Relaxed surfaces of RhGe (Pnma)

Miller indices refer to the conventional cell with roughly a = 5.7 Å, b = 3.2 Å, c = 6.5 Å. A slab's termination, or an adsorbate's site, needn't be the most stable one. Unless it was free, the lattice is the bulk crystal's, which may come from another functional.

A (011) slab with Ge8 beyond the crystal's formula (Ge20Rh12), relaxed in r2SCAN:
32
Lattice="5.6537 0 0 0 7.227 0 0 0 25.9012" pbc="T T F"
Ge 5.566 0.933 7.113
Ge 2.914 4.546 7.113
Ge 1.53 2.639 7.947
Ge 1.297 6.253 7.947
Ge 3.838 0.878 9.042
Ge 4.642 4.491 9.042
Rh 5.649 2.368 9.855
Rh 2.831 5.982 9.855
Rh 2.827 2.961 10.002
Rh 0 6.575 10.002
Ge 1.773 0.876 10.942
Ge 1.054 4.489 10.942
Ge 4.522 2.866 11.992
Ge 3.958 6.48 11.992
Rh 0.006 0.812 12.732
Rh 2.821 4.426 12.732
Rh 2.833 1.263 13.17
Rh 5.648 4.876 13.17
Ge 1.131 2.822 13.909
Ge 1.696 6.436 13.909
Ge 4.599 1.199 14.959
Ge 3.881 4.813 14.959
Rh 2.827 2.727 15.9
Rh 0 6.341 15.9
Rh 0.004 3.32 16.046
Rh 2.822 6.934 16.046
Ge 1.011 1.197 16.859
Ge 1.815 4.811 16.859
Ge 4.124 3.049 17.954
Ge 4.357 6.663 17.954
Ge 2.739 1.142 18.788
Ge 0.088 4.756 18.788

A (011) slab with Ge4 beyond the crystal's formula (Ge16Rh12), relaxed in r2SCAN:
28
Lattice="5.6537 0 0 0 7.227 0 0 0 24.3013" pbc="T T F"
Ge 1.423 0.842 7.456
Ge 1.403 4.455 7.456
Ge 3.869 1.017 8.326
Ge 4.611 4.631 8.326
Rh 0.053 2.483 8.929
Rh 2.773 6.096 8.929
Rh 2.839 3.106 9.143
Rh 5.642 6.719 9.143
Ge 1.733 1.02 10.177
Ge 1.094 4.633 10.177
Ge 4.556 2.853 11.175
Ge 3.925 6.466 11.175
Rh 0.002 0.765 11.96
Rh 2.825 4.378 11.96
Rh 2.829 1.31 12.341
Rh 5.651 4.924 12.341
Ge 1.098 2.836 13.127
Ge 1.729 6.449 13.127
Ge 4.56 1.055 14.125
Ge 3.921 4.669 14.125
Rh 2.815 2.583 15.158
Rh 0.012 6.196 15.158
Rh 5.6 3.206 15.372
Rh 2.88 6.819 15.372
Ge 1.042 1.058 15.975
Ge 1.784 4.671 15.975
Ge 4.25 1.233 16.846
Ge 4.23 4.847 16.846

A (011) slab with Ge14 beyond the crystal's formula (Ge38Rh24), relaxed in r2SCAN:
62
Lattice="9.1757 0 0 2.2086 8.906 0 0 0 30.2179" pbc="T T F"
Ge 6.022 5.712 9.407
Ge 9.038 8.246 9.478
Ge 6.224 8.71 9.64
Ge 7.412 3.607 10
Ge 10.739 6.351 9.972
Ge 5.046 2.208 10.137
Ge 3.757 8.029 10.132
Ge 7.558 1.057 11.206
Ge 4.095 5.487 11.215
Ge 7.376 7.071 11.33
Ge 1.704 2.637 11.375
Rh 0.672 0.534 11.981
Rh 5.206 0.547 12.047
Rh 6.355 4.935 11.969
Rh 1.77 4.982 11.969
Rh 9.687 7.577 12.028
Rh 3.97 3.124 12.138
Rh 8.592 3.127 12.127
Rh 5.078 7.608 12.251
Ge 3.006 1.001 13.134
Ge 6.284 2.656 13.1
Ge 8.729 5.434 13.05
Ge 2.755 7.141 13.08
Ge 9.486 1.689 14.169
Ge 2.836 4.396 14.163
Ge 6.062 6.148 14.17
Ge 8.52 8.85 14.172
Rh 5.126 3.997 14.885
Rh 9.688 3.994 14.886
Rh 10.776 8.437 14.919
Rh 6.209 8.446 14.965
Rh 2.623 2.065 15.333
Rh 7.237 2.068 15.332
Rh 3.749 6.522 15.253
Rh 8.357 6.531 15.299
Ge 7.439 4.373 16.048
Ge 10.614 6.118 16.046
Ge 3.896 8.82 16.048
Ge 4.913 1.666 16.055
Ge 1.465 3.407 17.118
Ge 4.743 5.061 17.084
Ge 7.203 7.827 17.138
Ge 8.196 0.628 17.168
Rh 4.879 7.36 17.967
Rh 3.779 2.938 18.08
Rh 8.333 2.935 18.091
Rh 1.395 1.127 18.249
Rh 5.979 1.08 18.249
Rh 2.543 5.515 18.171
Rh 7.077 5.528 18.237
Rh 9.447 7.392 18.19
Ge 6.045 3.425 18.842
Ge 2.582 7.897 18.888
Ge 3.654 0.575 19.003
Ge 9.367 5.005 19.012
Ge 2.703 3.854 20.081
Ge 6.201 6.939 20.085
Ge 9.513 2.455 20.218
Ge 8.395 8.617 20.246
Ge 3.734 6.258 20.578
Ge 10.096 6.722 20.74
Ge 1.727 0.35 20.811

A (011) slab with Ge6 beyond the crystal's formula (Ge38Rh32), relaxed in r2SCAN:
70
Lattice="7.227 0 0 0 11.3074 0 0 0 27.2596" pbc="T T F"
Ge 0.766 4.21 7.455
Ge 4.403 4.272 7.52
Ge 0.766 9.896 7.576
Ge 4.578 0.951 8.349
Ge 4.612 6.806 8.276
Ge 0.98 1.8 8.395
Ge 1.005 7.437 8.391
Rh 6.046 2.866 8.909
Rh 2.488 5.561 8.865
Rh 2.443 11.265 8.95
Rh 6.144 8.52 9.048
Rh 6.674 5.652 9.095
Rh 6.663 0.037 9.184
Rh 3.067 2.799 9.178
Rh 3.054 8.393 9.242
Ge 4.566 10.17 10.051
Ge 1.012 3.981 10.176
Ge 4.632 4.55 10.188
Ge 1.011 9.586 10.23
Ge 2.88 1.074 11.181
Ge 6.495 1.754 11.173
Ge 2.875 6.757 11.16
Ge 6.512 7.378 11.198
Rh 0.79 0.002 12.002
Rh 4.394 2.828 11.999
Rh 0.788 5.649 12.018
Rh 4.443 8.484 11.965
Rh 4.943 0.011 12.23
Rh 1.315 2.809 12.274
Rh 4.924 5.663 12.319
Rh 1.329 8.468 12.363
Ge 6.465 3.885 13.103
Ge 2.848 4.571 13.066
Ge 6.459 9.587 13.097
Ge 2.884 10.235 13.078
Ge 1.266 1.073 14.181
Ge 4.918 1.72 14.163
Ge 1.302 6.737 14.193
Ge 4.913 7.422 14.157
Rh 2.821 2.839 14.897
Rh 6.453 5.645 14.941
Rh 2.835 8.499 14.986
Rh 6.434 11.296 15.029
Rh 3.362 5.658 15.242
Rh 6.934 2.823 15.295
Rh 6.983 8.48 15.261
Rh 3.36 11.306 15.258
Ge 4.865 3.93 16.061
Ge 1.276 4.551 16.1
Ge 4.882 9.554 16.086
Ge 1.27 10.234 16.079
Ge 3.139 1.721 17.03
Ge 6.745 6.757 17.072
Ge 3.138 7.326 17.084
Ge 6.811 1.138 17.209
Rh 1.096 2.915 18.018
Rh 1.083 8.508 18.082
Rh 4.714 11.271 18.076
Rh 5.233 2.787 18.211
Rh 4.704 5.656 18.164
Rh 1.707 0.042 18.31
Rh 1.662 5.746 18.395
Rh 5.331 8.441 18.351
Ge 3.145 3.87 18.868
Ge 3.17 9.507 18.865
Ge 6.799 10.356 18.911
Ge 6.766 4.501 18.984
Ge 3.384 1.411 19.684
Ge 6.974 7.036 19.74
Ge 3.384 7.098 19.804

A (011) slab with Ge2 beyond the crystal's formula (Ge18Rh16), relaxed in r2SCAN:
34
Lattice="5.6537 0 0 0 7.227 0 0 0 27.2596" pbc="T T F"
Ge 1.403 4.312 7.596
Ge 3.866 0.944 8.371
Ge 4.603 4.575 8.456
Rh 2.752 6.039 8.94
Rh 0.024 2.474 9.045
Rh 2.837 3.004 9.196
Rh 5.553 6.644 9.257
Ge 1.699 0.917 10.028
Ge 1.124 4.606 10.236
Ge 4.58 2.9 11.216
Ge 3.916 6.482 11.18
Rh 0.005 0.809 11.969
Rh 2.821 4.407 12.029
Rh 2.831 1.334 12.206
Rh 5.633 4.921 12.344
Ge 1.103 2.836 13.124
Ge 1.755 6.497 13.051
Ge 4.551 1.314 14.135
Ge 3.899 4.88 14.209
Rh 0.02 6.456 14.916
Rh 2.822 2.816 15.054
Rh 2.833 6.97 15.23
Rh 5.648 3.341 15.29
Ge 1.074 1.25 16.043
Ge 1.738 4.895 16.08
Ge 4.53 6.771 17.024
Ge 3.955 3.234 17.232
Rh 0.101 4.734 18.002
Rh 2.817 1.146 18.064
Rh 5.629 1.676 18.215
Rh 2.902 5.338 18.32
Ge 1.051 6.802 18.804
Ge 1.787 3.206 18.889
Ge 4.251 7.065 19.664
